Relaxed crystal structures

Al2TeSe2 (I41md), relaxed in rev-vdW-DF2:
{"group": "I4_1md", "cell": {"a": 7.29, "c": 10.64}, "sites": [["Al", "8b", 0, 0.2222, 0], ["Te", "4a", 0, 0, 0.5976], ["Se", "8b", 0, 0.248, 0.2272]]}

Tl2HgSe2 (Pbam), relaxed in rev-vdW-DF2:
{"group": "Pbam", "cell": {"a": 6.302, "b": 11.456, "c": 4.244}, "sites": [["Tl", "4g", 0.1209, 0.3639, 0], ["Hg", "2b", 0, 0, 0.5], ["Se", "4h", 0.2449, 0.6666, 0.5]]}

Y2TeSe2 (Immm), relaxed in rev-vdW-DF2:
{"group": "Immm", "cell": {"a": 4.217, "b": 5.638, "c": 13.246}, "sites": [["Y", "4i", 0, 0, 0.1662], ["Te", "2b", 0, 0.5, 0.5], ["Se", "4j", 0.5, 0, 0.3117]]}

Y2TeSe2 (Pnma), relaxed in rev-vdW-DF2:
{"group": "Pnma", "cell": {"a": 11.562, "b": 4.028, "c": 11.14}, "sites": [["Y", "4c", 0.9869, 0.25, 0.3192], ["Y", "4c", 0.3091, 0.25, 0.4832], ["Se", "4c", 0.0397, 0.25, 0.8728], ["Se", "4c", 0.8818, 0.25, 0.5569], ["Te", "4c", 0.2255, 0.25, 0.1952]]}

Al2TeSe2 (Cc), relaxed in rev-vdW-DF2:
{"group": "Cc", "cell": {"a": 12.014, "b": 6.998, "c": 7.438, "beta": 120.2}, "sites": [["Al", "4a", 0, 0.0705, 0], ["Al", "4a", 0.3359, 0.0816, 0.0175], ["Se", "4a", 0.1321, 0.0966, 0.3838], ["Se", "4a", 0.4687, 0.0856, 0.3999], ["Te", "4a", 0.7798, 0.0908, 0.3452]]}
